Relaxed surfaces of MoTe3O9 (P31c)

Miller indices refer to the conventional cell with roughly a = 9.4 Å, c = 9.5 Å. A slab's termination, or an adsorbate's site, needn't be the most stable one. Unless it was free, the lattice is the bulk crystal's, which may come from another functional.

A (10-10) slab (8 Mo, 72 O and 24 Te atoms), relaxed in r2SCAN+rVV10:
104
Lattice="9.4188 0 0 0 9.3581 0 0 0 30.863" pbc="T T F"
O 8.657 3.398 6.998
O 0.857 1.167 7.438
O 5.669 3.154 8.085
Te 5.884 1.343 8.326
O 3.432 1.588 8.308
Mo 9.275 2.47 8.25
Te 3.305 3.785 8.25
O 7.824 1.307 8.574
O 1.456 3.462 8.632
O 2.736 5.719 8.6
Te 2.216 0.13 8.652
O 7.119 7.794 8.792
Te 7.068 5.95 9.01
O 5.408 5.816 9.799
O 8.586 3.49 9.85
O 3.804 8.781 9.947
O 1.14 1.002 9.961
O 3.747 3.705 10.088
O 1.202 7.66 10.074
O 5.685 1.276 10.187
Te 1.748 5.885 10.262
O 8.058 6.304 10.668
Te 8.127 8.273 10.85
O 6.3 3.768 11.286
O 3.298 6.049 11.319
Mo 4.69 0.058 11.385
Mo 4.753 4.674 11.418
O 3.281 1.427 11.48
O 6.287 8.406 11.474
Te 8.384 3.52 11.724
O 0.973 2.974 11.895
Te 1.525 1.162 12.043
O 8.058 1.68 12.084
O 5.614 5.994 12.587
O 0.758 5.794 12.73
O 8.712 8.079 12.652
O 3.89 8.427 12.675
O 5.394 1.332 12.8
O 3.992 3.81 12.756
Te 6.916 1.211 13.843
O 2.263 1.731 13.914
Mo 0.064 6.761 13.972
O 1.559 8.15 13.995
O 7.863 5.91 14.115
O 7.256 3.047 14.246
Te 2.517 3.586 14.354
Te 5.802 5.891 14.452
O 3.765 6.391 14.59
Te 3.303 8.24 14.67
O 5.997 7.754 14.864
O 3.993 3.505 15.443
O 0.9 5.924 15.388
O 8.703 8.184 15.42
O 5.609 1.245 15.475
O 1.288 3.075 15.999
Te 8.012 3.561 16.193
O 8.474 1.712 16.273
Te 1.093 1.212 16.411
Te 7.226 8.265 16.509
O 2.546 7.727 16.617
O 3.154 1.231 16.748
Mo 4.773 2.082 16.891
O 6.268 3.471 16.867
O 6.972 6.41 16.949
Te 2.206 5.89 17.02
O 5.468 1.115 18.133
O 0.685 6.011 18.063
O 8.701 8.489 18.107
O 4.003 3.4 18.211
O 8.599 3.748 18.188
O 0.905 1.315 18.276
Te 6.234 5.841 18.82
O 3.348 6.359 18.779
O 5.682 7.653 18.968
Te 3.675 8.199 19.139
O 1.577 3.727 19.389
O 7.991 6.106 19.383
Mo 0.044 9.353 19.445
O 8.007 1.37 19.544
Mo 9.399 4.737 19.478
O 1.591 8.447 19.577
Te 3.418 3.594 20.013
O 3.349 1.625 20.195
Te 6.458 1.206 20.601
O 0.975 5.955 20.676
O 5.911 2.981 20.789
O 8.457 8.384 20.775
O 8.514 4.102 20.916
O 5.85 5.681 20.902
O 3.877 8.169 21.013
O 0.699 1.137 21.064
Te 2.359 1.271 21.853
O 2.41 3.115 22.071
Te 6.926 4.809 22.211
O 6.165 8.141 22.231
O 7.445 1.04 22.263
O 3.114 5.986 22.289
Te 1.175 6.022 22.537
O 8.141 6.267 22.555
Mo 4.566 7.149 22.613
Te 8.014 8.464 22.613
O 0.959 7.833 22.778
O 5.567 5.847 23.425
O 3.948 8.077 23.865

A (10-10) slab (8 Mo, 72 O and 24 Te atoms), relaxed in r2SCAN+rVV10:
104
Lattice="9.4188 0 0 0 9.3581 0 0 0 30.9893" pbc="T T F"
O 8.797 1.776 7.566
O 5.213 5.474 7.714
O 4.479 8.25 7.684
Te 5.488 0.762 8.038
O 5.652 2.815 7.968
Te 4.141 3.958 8.027
O 3.611 1.188 8.14
O 1.34 3.579 8.362
Te 2.822 8.592 8.478
O 7.055 7.782 8.609
O 2.482 6.536 8.783
Mo 0.174 2.437 8.911
Te 6.828 5.998 8.915
O 0.935 1.08 9.84
O 5.669 0.833 9.909
O 8.325 3.365 9.95
O 3.907 3.984 9.919
O 5.465 6.102 10.245
O 3.596 8.529 10.211
Te 1.653 5.947 10.391
O 8.069 6.29 10.708
O 0.932 7.709 10.702
Te 8.389 8.118 10.994
O 3.29 1.538 11.279
O 6.231 3.774 11.404
Mo 4.749 0.026 11.467
Mo 4.762 4.821 11.483
O 3.132 6.049 11.502
O 6.163 8.386 11.681
O 0.918 3.066 11.765
Te 1.598 1.272 11.941
Te 8.252 3.561 11.874
O 8.042 1.702 12.158
O 5.392 1.383 12.694
O 3.875 3.845 12.74
O 5.539 5.983 12.816
O 3.733 8.577 12.794
O 0.608 5.816 12.894
O 8.62 8.133 12.862
O 2.231 1.837 13.814
Te 6.874 1.233 13.864
O 1.461 8.16 14.143
O 7.193 3.076 14.195
Te 2.485 3.7 14.25
Mo 9.378 6.796 14.158
O 7.754 5.965 14.321
Te 5.692 5.942 14.696
O 3.646 6.428 14.686
Te 3.237 8.298 14.711
O 5.86 7.795 15.059
O 5.495 1.293 15.4
O 3.902 3.58 15.419
O 0.786 5.972 15.589
O 8.611 8.259 15.571
O 1.151 3.116 15.931
Te 0.983 1.263 16.294
O 8.355 1.749 16.303
Te 7.946 3.619 16.278
O 3.045 1.286 16.669
Te 7.195 8.379 16.74
Mo 4.668 2.117 16.831
O 6.17 3.481 16.846
O 2.484 7.755 16.794
Te 2.165 5.912 17.125
O 6.941 6.516 17.175
O 5.318 1.137 18.095
O 3.911 3.454 18.127
O 0.83 1.304 18.173
O 8.442 3.898 18.195
O 8.584 8.524 18.25
O 0.683 6.062 18.295
O 3.332 6.381 18.831
Te 6.308 5.951 19.049
Te 3.543 8.24 19.115
O 5.627 7.745 19.225
O 1.454 3.707 19.308
Mo 0.052 0.142 19.506
O 7.841 1.37 19.487
Mo 0.04 4.705 19.523
O 1.521 8.453 19.586
O 7.999 6.217 19.71
Te 3.679 3.439 19.996
O 3.36 1.611 20.281
O 5.641 3.03 20.288
Te 6.363 1.268 20.599
O 0.756 1.423 20.744
O 8.306 3.85 20.779
O 3.616 8.044 21.04
O 0.96 5.512 21.081
O 5.644 5.759 21.15
O 8.617 8.663 21.07
Te 2.119 1.319 22.074
Mo 4.883 7.116 22.078
O 7.192 1.857 22.207
O 2.345 3.103 22.381
Te 7.532 3.913 22.511
O 6.049 8.258 22.627
O 8.321 5.867 22.849
Te 0.779 5.441 22.951
O 0.943 7.494 23.022
Te 8.85 8.637 22.963
O 0.504 0.795 23.275
O 9.188 3.571 23.305
O 4.087 6.455 23.423

A (10-11) slab (8 Mo, 72 O and 24 Te atoms), relaxed in r2SCAN+rVV10 with the first 40 atoms held:
104
Lattice="9.4188 0 0 4.7094 12.414 0 0 0 26.9255" pbc="T T F"
O 11.832 8.155 11.263
O 6.293 4.661 11.355
Te 6.888 1.032 11.54
O 10.378 3.53 11.457
Te 8.33 4.127 11.587
O 5.344 7.176 11.841
O 7.195 9.422 11.818
O 2.413 1.367 11.929
Mo 4.709 5.226 12.001
Te 11.963 9.849 12.143
Te 10.953 6.59 12.284
O 4.018 3.646 12.52
O 8.006 7.016 12.569
O 10.271 12.324 12.841
O 3.178 6.156 13.012
O 7.195 2.09 13.109
O 4.018 9.051 13.439
Te 2.544 2.471 13.487
O 10.378 7.983 13.469
Te 5.706 11.7 13.543
O 10.129 5.277 13.804
O 5.606 5.433 13.841
O 7.857 11.516 13.768
O 13.127 12.173 13.773
Te 8.33 8.193 14.043
O 3.993 1.639 14.305
O 1.265 0.999 14.361
Mo 9.419 12.128 14.41
O 6.293 8.036 14.604
Te 7.964 1.232 14.909
O 7.857 4.308 14.916
O 10.129 10.546 14.88
O 5.606 10.604 15.03
Te 5.706 4.111 15.129
Mo 4.709 8.753 15.075
O 6.232 0.722 15.357
Mo 9.419 5.028 15.435
O 8.613 6.919 15.369
O 3.817 7.249 15.507
O 3.709 4.403 15.567
O 10.128 4.992 6.61
O 4.49 1.865 7.343
Te 5.785 4.753 7.571
O 3.637 5.019 7.598
O 5.416 10.222 7.567
Te 11.927 12.408 7.608
O 10.615 10.975 7.707
O 7.77 5.006 7.784
Mo 9.58 4.87 8.198
O 5.556 6.327 8.599
O 9.977 3.183 8.654
Te 3.456 6.428 8.806
O 12.522 9.506 8.758
O 13.315 12.087 8.77
O 6.407 1.007 8.904
Mo 4.548 1.85 9.043
O 5.591 3.571 9.004
O 10.838 6.039 8.958
Te 10.519 9.518 8.983
Mo 4.802 10.228 9.136
O 8.478 9.872 9.308
O 3.758 0.236 9.353
O 2.998 2.813 9.631
O 5.549 8.748 9.788
O 6.181 11.397 10.002
O 8.68 5.251 10.183
Te 1.362 2.103 10.274
O 3.663 5.436 10.448
O 8.039 2.487 10.647
O 10.651 10.512 10.57
Te 7.926 11.096 10.656
O 5.314 1.833 10.972
Te 6.902 7.716 10.961
O 13.346 10.573 11.17
O 12.584 9.886 15.8
O 10.254 3.534 15.864
Te 10.912 9.23 16.224
O 10.911 6.128 16.326
O 8.663 12.303 16.282
O 5.96 5.361 16.609
O 8.394 9.702 16.586
O 8.415 0.324 16.792
Te 3.216 5.744 16.903
O 5.411 8.771 16.977
Te 2.531 2.412 17.153
O 6.214 2.905 17.334
O 8.589 5.162 17.387
Te 7.077 8.128 17.567
O 10.825 10.627 17.671
O 6.397 11.722 17.679
Te 8.222 11.141 17.805
O 2.59 4.105 17.969
O 1.004 1.806 18.131
O 11.892 8.335 18.11
Mo 0.066 0.125 18.176
Te 6.972 4.881 18.256
O 3.74 1.717 18.514
O 4.2 10.616 18.49
Te 5.716 1.594 18.636
O 6.455 6.685 18.829
O 7.338 9.438 18.892
Te 12.008 9.92 19.056
O 8.642 0.552 19.59
O 5.932 2.596 20.098
